Relaxed structures: Ag2CdSiS4

In Ag2CdSiS4, one Cd atom in 4 was replaced by Cu, Zn or Ga. All runs used one cell of 32 atoms, in which the atoms and the lattice relaxed.

Ag2CdSiS4 (Pmn21), relaxed in r2SCAN+rVV10:
{"group": "Pmn2_1", "cell": {"a": 7.585, "b": 7.01, "c": 6.583}, "sites": [["Ag", "4b", 0.2378, 0.1749, 0.0011], ["Cd", "2a", 0, 0.3637, 0.4795], ["S", "2a", 0, 0.396, 0.8655], ["S", "2a", 0, 0.683, 0.3054], ["S", "4b", 0.2275, 0.8308, 0.8793], ["Si", "2a", 0, 0.6785, 0.9826]]}

Cu substituting for Cd in Ag2CdSiS4 (Pmn21), 1 in 4, spin-polarized, relaxed in r2SCAN:
32
Lattice="0 7.0262 6.5475 0 -7.0351 6.5567 7.5228 -0.0045 6.5521" pbc="T T T"
Ag 1.885 1.25 3.338
Cd 0 -2.493 3.468
S 2.112 -1.171 4.103
S 0 2.461 4.512
S 0 -4.752 4.592
Ag 5.769 -1.223 6.48
Ag 1.63 -1.273 6.609
Si 0 2.302 6.637
Cd 3.777 2.584 6.641
Si 0 -4.775 6.724
S 1.714 1.204 7.298
S 1.728 -5.859 7.363
S 5.794 1.172 7.359
S 0 4.258 7.476
S 0 -2.858 7.649
S 3.761 -2.189 7.782
Ag 1.897 1.104 9.84
Si 3.71 -2.27 9.915
Ag 5.638 1.245 9.89
Si 3.813 4.761 9.91
Cu 0 -2.566 9.971
S 1.893 -1.331 10.538
S 5.63 5.699 10.533
S 3.813 -4.27 10.642
S 3.71 2.76 10.637
S 5.411 -1.175 10.655
Ag 1.753 -1.227 13.032
Ag 5.893 -1.278 13.161
Cd 3.746 2.58 13.193
S 5.809 1.199 13.85
S 3.762 -2.193 14.334
Ag 5.625 1.099 16.392

Cu substituting for Cd in Ag2CdSiS4 (Pmn21), 1 in 4, spin-polarized, relaxed in PBEsol:
32
Lattice="0 6.8989 6.4806 0 -6.9125 6.4951 7.4759 -0.0068 6.4878" pbc="T T T"
Ag 1.87 1.241 3.297
Cd 0 -2.447 3.423
S 2.082 -1.132 4.074
S 0 2.4 4.436
S 0 -4.692 4.523
Ag 5.705 -1.221 6.42
Ag 1.643 -1.266 6.525
Si 0 2.252 6.566
Cd 3.751 2.518 6.58
Si 0 -4.682 6.664
S 1.725 -5.777 7.311
S 5.751 1.129 7.304
S 1.711 1.155 7.252
S 0 4.225 7.387
S 0 -2.755 7.584
S 3.728 -2.136 7.685
Ag 1.883 1.099 9.743
Si 3.681 -2.228 9.826
Ag 5.606 1.234 9.784
Si 3.795 4.678 9.819
Cu 0 -2.516 9.862
S 5.613 5.617 10.448
S 3.785 -4.242 10.542
S 1.863 -1.289 10.455
S 3.691 2.664 10.535
S 5.393 -1.139 10.562
Ag 1.771 -1.228 12.908
Ag 5.833 -1.273 13.012
Cd 3.725 2.511 13.067
S 5.765 1.148 13.74
S 3.748 -2.143 14.173
Ag 5.593 1.092 16.231

Cu substituting for Cd in Ag2CdSiS4 (Pmn21), 1 in 4, spin-polarized, relaxed in r2SCAN+rVV10:
32
Lattice="0 6.9993 6.507 0 -7.0256 6.5349 7.4496 -0.0131 6.5209" pbc="T T T"
Ag 1.88 1.251 3.307
Cd 0 -2.483 3.487
S 2.091 -1.147 4.094
S 0 2.439 4.487
S 0 -4.749 4.572
Ag 5.745 -1.25 6.448
Ag 1.576 -1.29 6.581
Si 0 2.269 6.604
Cd 3.742 2.584 6.604
Si 0 -4.794 6.699
S 1.727 -5.876 7.33
S 5.723 1.136 7.316
S 1.713 1.172 7.256
S 0 4.213 7.466
S 0 -2.888 7.642
S 3.72 -2.173 7.737
Ag 1.889 1.092 9.78
Ag 5.57 1.238 9.828
Cu 0 -2.581 9.937
Si 3.669 -2.26 9.869
Si 3.781 4.752 9.855
S 1.858 -1.321 10.489
S 5.591 5.691 10.475
S 3.781 -4.258 10.594
S 5.358 -1.16 10.615
S 3.669 2.755 10.58
Ag 1.704 -1.263 12.969
Ag 5.874 -1.303 13.101
Cd 3.707 2.571 13.125
S 5.737 1.159 13.777
S 3.729 -2.186 14.258
Ag 5.56 1.079 16.301

Zn substituting for Cd in Ag2CdSiS4 (Pmn21), 1 in 4, relaxed in r2SCAN:
32
Lattice="0 7.0426 6.547 0 -7.0694 6.5754 7.5508 -0.0134 6.5612" pbc="T T T"
Ag 1.945 1.222 3.311
Cd 0 -2.48 3.47
S 2.136 -1.186 4.113
S 0 2.397 4.511
S 0 -4.722 4.624
Ag 5.78 -1.23 6.513
Ag 1.688 -1.259 6.609
Cd 3.789 2.576 6.648
Si 0 -4.8 6.749
Si 0 2.318 6.654
S 1.712 1.212 7.303
S 1.73 -5.884 7.375
S 5.821 1.172 7.361
S 0 4.272 7.477
S 0 -2.853 7.635
S 3.777 -2.236 7.808
S 3.773 4.82 7.794
Ag 1.845 1.118 9.833
Si 3.737 -2.322 9.932
Ag 5.605 1.208 9.872
Si 3.814 4.734 9.917
Zn 0 -2.62 10
S 1.925 -1.334 10.572
S 5.626 5.722 10.557
S 3.833 -4.31 10.673
S 5.415 -1.199 10.674
S 3.718 2.746 10.658
Ag 1.77 -1.244 13.074
Ag 5.863 -1.272 13.17
Cd 3.761 2.562 13.209
S 5.839 1.199 13.864
Ag 5.706 1.105 16.394

Zn substituting for Cd in Ag2CdSiS4 (Pmn21), 1 in 4, relaxed in PBEsol:
32
Lattice="0 6.906 6.4868 0 -6.9278 6.5101 7.5213 -0.0109 6.4985" pbc="T T T"
Ag 1.922 1.218 3.274
Cd 0 -2.428 3.433
S 2.108 -1.142 4.086
S 0 2.334 4.444
S 0 -4.662 4.548
Ag 5.736 -1.222 6.447
Ag 1.714 -1.248 6.531
Si 0 2.273 6.594
Cd 3.773 2.508 6.591
Si 0 -4.701 6.682
S 1.731 -5.786 7.322
S 5.791 1.131 7.31
S 1.712 1.165 7.256
S 0 4.24 7.399
S 0 -2.739 7.546
S 3.763 -2.172 7.713
Ag 1.846 1.124 9.733
Si 3.727 -2.273 9.843
Ag 5.599 1.207 9.772
Si 3.795 4.644 9.831
Zn 0 -2.54 9.898
S 1.917 -1.274 10.49
S 5.604 5.643 10.478
S 3.815 -4.271 10.574
S 5.414 -1.153 10.585
S 3.706 2.646 10.563
Ag 1.785 -1.233 12.945
Ag 5.807 -1.259 13.03
Cd 3.749 2.497 13.089
S 5.809 1.155 13.755
S 3.758 -2.183 14.211
Ag 5.676 1.113 16.231

Zn substituting for Cd in Ag2CdSiS4 (Pmn21), 1 in 4, relaxed in r2SCAN+rVV10:
32
Lattice="0 7.0052 6.5165 0 -7.0407 6.5543 7.4901 -0.0177 6.5354" pbc="T T T"
Ag 1.936 1.227 3.287
Cd 0 -2.462 3.478
S 2.116 -1.16 4.103
S 0 2.379 4.493
S 0 -4.707 4.607
Ag 5.75 -1.247 6.482
Ag 1.642 -1.269 6.576
Si 0 2.291 6.632
Cd 3.761 2.568 6.619
Si 0 -4.8 6.728
S 1.728 -5.882 7.348
S 5.762 1.141 7.329
S 1.71 1.185 7.271
S 0 4.236 7.466
S 0 -2.862 7.624
S 3.742 -2.216 7.773
S 3.748 4.807 7.754
Ag 1.833 1.109 9.783
Ag 5.554 1.209 9.823
Si 3.707 -2.307 9.893
Si 3.783 4.716 9.874
Zn 0 -2.615 9.973
S 1.901 -1.319 10.533
S 5.589 5.704 10.514
S 3.81 -4.29 10.635
S 5.374 -1.178 10.638
S 3.68 2.733 10.616
Ag 1.74 -1.264 13.017
Ag 5.848 -1.287 13.111
Cd 3.729 2.55 13.155
S 5.78 1.167 13.806
Ag 5.657 1.092 16.319

Ga substituting for Cd in Ag2CdSiS4 (Pmn21), 1 in 4, spin-polarized, relaxed in r2SCAN:
32
Lattice="0 6.9993 6.5837 0 -6.9524 6.5338 7.7636 0.0234 6.5588" pbc="T T T"
Ag 1.984 1.262 3.33
Cd 0 -2.51 3.414
S 2.098 -1.193 4.08
S 0 -4.762 4.545
S 0 2.408 4.494
Ag 5.889 -1.203 6.54
Ag 1.802 -1.237 6.598
Si 0 2.331 6.646
Si 0 -4.727 6.678
Cd 3.904 2.538 6.693
S 1.748 -5.768 7.349
S 1.733 1.243 7.287
S 6.016 1.207 7.374
S 0 4.296 7.443
S 0 -2.763 7.542
S 3.888 -2.186 7.811
S 3.875 4.79 7.836
Ag 1.968 1.217 9.804
Si 3.936 -2.235 9.941
Ag 5.78 1.285 9.888
Ga 0 -2.349 10.005
Si 3.827 4.741 9.966
S 2.196 -1.191 10.619
S 5.666 -1.17 10.639
S 5.568 5.784 10.644
S 3.931 -4.234 10.672
S 3.832 2.741 10.697
Ag 1.874 -1.179 13.099
Ag 5.962 -1.214 13.157
Cd 3.86 2.561 13.251
S 6.031 1.267 13.846
Ag 5.796 1.241 16.363

Ga substituting for Cd in Ag2CdSiS4 (Pmn21), 1 in 4, spin-polarized, relaxed in PBEsol:
32
Lattice="0 6.8678 6.5168 0 -6.832 6.4784 7.7138 0.0179 6.4976" pbc="T T T"
Ag 1.959 1.255 3.277
Cd 0 -2.441 3.385
S 2.084 -1.143 4.062
S 0 2.306 4.441
S 0 -4.695 4.473
Ag 1.813 -1.234 6.528
Ag 5.844 -1.208 6.474
Si 0 -4.641 6.611
Si 0 2.265 6.599
Cd 3.872 2.475 6.628
S 1.748 -5.689 7.292
S 1.738 1.185 7.255
S 5.966 1.161 7.311
S 0 4.248 7.368
S 0 -2.667 7.462
S 3.862 -2.128 7.716
S 3.852 4.721 7.735
Ag 1.952 1.214 9.722
Ag 5.755 1.273 9.774
Ga 0 -2.326 9.918
Si 3.901 -2.197 9.853
Si 3.812 4.653 9.873
S 2.143 -1.158 10.53
S 5.571 5.692 10.549
S 3.892 -4.206 10.574
S 5.63 -1.125 10.559
S 3.822 2.644 10.593
Ag 1.87 -1.19 12.971
Ag 5.901 -1.217 13.026
Cd 3.842 2.493 13.125
S 5.976 1.203 13.753
Ag 5.762 1.232 16.219

Ga substituting for Cd in Ag2CdSiS4 (Pmn21), 1 in 4, spin-polarized, relaxed in r2SCAN+rVV10:
32
Lattice="0 6.9597 6.5633 0 -6.9084 6.5086 7.7099 0.0256 6.5359" pbc="T T T"
Ag 1.974 1.274 3.32
Cd 0 -2.5 3.414
S 2.075 -1.167 4.065
S 0 -4.75 4.53
S 0 2.414 4.472
Ag 5.854 -1.211 6.512
Ag 1.765 -1.243 6.563
Si 0 2.315 6.62
Si 0 -4.715 6.66
Cd 3.883 2.525 6.677
S 1.744 -5.753 7.331
S 1.728 1.222 7.251
S 5.966 1.181 7.358
S 0 4.268 7.434
S 0 -2.758 7.536
S 3.852 -2.16 7.781
S 3.858 4.774 7.808
Ag 1.953 1.225 9.747
Si 3.91 -2.209 9.907
Ag 5.736 1.299 9.856
Si 3.8 4.725 9.934
Ga 0 -2.307 9.972
S 3.913 -4.204 10.641
S 2.175 -1.164 10.586
S 5.635 -1.141 10.601
S 5.535 5.77 10.614
S 3.797 2.731 10.668
Ag 1.856 -1.185 13.048
Ag 5.945 -1.217 13.099
Cd 3.827 2.551 13.213
S 5.982 1.248 13.787
Ag 5.757 1.25 16.283
